Relaxed structures: LaAl0.5Lu0.5O3/Ba0.5Sr0.5Zr0.75Sn0.25O3 on SrHf0.75Ti0.25O3(001)

Each layer is strained to the substrate's lattice, and an alloy is one ordered cell. In a superlattice, the layers' middles were held while the interfaces relaxed.

Bulk LaAl0.5Lu0.5O3, strained in its (001) plane, started from a⁻a⁻c⁺ tilts (LaAl0.5Lu0.5O3), relaxed in r2SCAN:
{"group": "P2_1/c", "cell": {"a": 5.716, "b": 5.716, "c": 9.747, "beta": 125.61}, "sites": [["Al", "2d", 0.5, 0, 0.5], ["La", "4e", 0.2594, 0.0347, 0.7514], ["Lu", "2a", 0, 0, 0], ["O", "4e", 0.1781, 0.0232, 0.267], ["O", "4e", 0.277, 0.6992, 0.0464], ["O", "4e", 0.3515, 0.2254, 0.0479]]}

Bulk LaAl0.5Lu0.5O3, strained in its (001) plane, started from a⁻a⁻c⁻ tilts (LaAl0.5Lu0.5O3), relaxed in r2SCAN:
{"group": "P-1", "cell": {"a": 5.577, "b": 5.629, "c": 5.675, "alpha": 91.3, "beta": 118.95, "gamma": 118.66}, "sites": [["Al", "1a", 0, 0, 0], ["La", "2i", 0.493, 0.754, 0.2341], ["Lu", "1g", 0, 0.5, 0.5], ["O", "2i", 0.1003, 0.3003, 0.8306], ["O", "2i", 0.107, 0.8285, 0.8112], ["O", "2i", 0.4691, 0.2282, 0.3282]]}

A superlattice of the two layers (6 Al, 5 Ba, 13 La, 7 Lu, 72 O, 3 Sn, 6 Sr and 8 Zr atoms), relaxed in r2SCAN:
120
Lattice="5.716 0 0 0 5.716 0 0.1402 -0.0048 49.035" pbc="T T T"
Lu 2.901 2.91 0.044
Zr 5.675 0.008 0.068
O 3.929 1.018 0.114
O 4.784 3.881 0.302
O 0.143 0.112 2.164
O 2.606 2.86 2.213
Ba 2.846 5.713 2.187
Sr 0.017 2.832 2.302
O 4.453 1.641 4.221
O 4.105 4.435 4.179
Zr 5.71 0.003 4.279
Sn 2.826 2.859 4.267
O 1.591 1.263 4.367
O 1.19 4.059 4.372
Ba 2.858 5.705 6.343
O 5.661 0.016 6.373
Sr 5.687 2.838 6.366
O 2.921 2.871 6.36
O 4.003 1.142 8.465
O 1.109 1.749 8.465
Zr 2.86 2.856 8.466
O 4.611 3.963 8.466
O 1.717 4.57 8.466
Zr 5.718 5.714 8.466
O 5.718 -0.001 10.584
O 2.861 2.855 10.592
Sr 5.718 2.855 10.6
Ba 2.861 5.714 10.605
O 1.637 1.242 12.699
O 4.518 1.678 12.699
Sn 2.861 2.855 12.699
O 1.204 4.033 12.698
O 4.085 4.469 12.698
Zr 5.719 5.713 12.699
O 2.862 2.855 14.805
Sr 5.72 2.855 14.797
Ba 2.861 5.713 14.792
O 5.72 5.712 14.813
O 1.109 1.747 16.911
Zr 2.855 2.86 16.925
O 4.597 3.972 16.948
O 1.72 4.571 16.899
Zr 5.727 5.714 16.948
O 4.019 1.159 16.973
Sr 5.763 2.904 19.025
Ba 2.867 0.013 19.091
O 2.722 2.872 19.068
O 0.084 5.622 19.067
O 4.592 1.715 20.926
Zr 5.712 0.004 21.22
Sn 2.893 2.85 21.15
O 3.994 4.568 21.191
O 1.205 4.017 21.307
O 1.733 1.149 21.372
O 3.189 2.693 23.151
O 5.403 0.01 23.287
La 2.934 0.073 23.348
Sr 5.727 2.911 23.298
O 1.637 4.615 24.907
O 1.157 1.541 25.011
Al 0.078 5.703 25.237
Lu 2.856 2.823 25.264
O 4.181 1.084 25.526
O 4.638 4.139 25.508
O 0.498 0.063 27.109
La 5.705 2.658 27.186
La 2.918 5.51 27.23
O 2.382 3.005 27.371
O 4.012 1.286 28.812
O 4.432 3.985 28.838
Al 2.9 2.856 29.215
Lu 5.744 5.71 29.215
O 1.355 1.716 29.569
O 1.775 4.425 29.607
O 3.415 2.712 31.064
La 2.854 0.193 31.19
La 0.097 3.052 31.206
O 5.251 5.576 31.337
O 1.178 1.565 32.807
O 1.595 4.573 32.819
Lu 2.915 2.853 33.186
Al 5.773 5.711 33.186
O 4.236 1.134 33.554
O 4.653 4.142 33.566
O 0.575 0.128 35.032
La 5.737 2.655 35.157
La 2.972 5.513 35.178
O 2.418 2.986 35.302
O 4.057 1.284 36.769
O 4.474 3.992 36.781
Al 2.936 2.853 37.148
Lu 5.794 5.711 37.148
O 1.398 1.715 37.516
O 1.815 4.423 37.528
O 3.454 2.721 38.995
La 2.9 0.193 39.119
La 0.135 3.051 39.14
O 5.297 5.579 39.264
O 1.23 1.562 40.707
O 1.634 4.566 40.727
Al 5.82 -0.001 41.085
Lu 2.959 2.855 41.095
O 4.289 1.144 41.458
O 4.689 4.151 41.472
O 0.632 0.131 42.903
La 5.785 2.664 43.044
La 3.027 5.517 43.068
O 2.458 2.979 43.197
O 4.513 4.005 44.637
O 4.12 1.302 44.661
Al 2.982 2.875 45.038
Lu 0.141 5.705 44.984
O 1.455 1.705 45.402
O 1.853 4.419 45.39
O 3.5 2.751 46.89
La 2.96 0.263 46.971
La 0.173 3.051 47.007
O 5.335 5.517 47.061
O 1.271 1.663 48.65
O 1.832 4.623 48.64
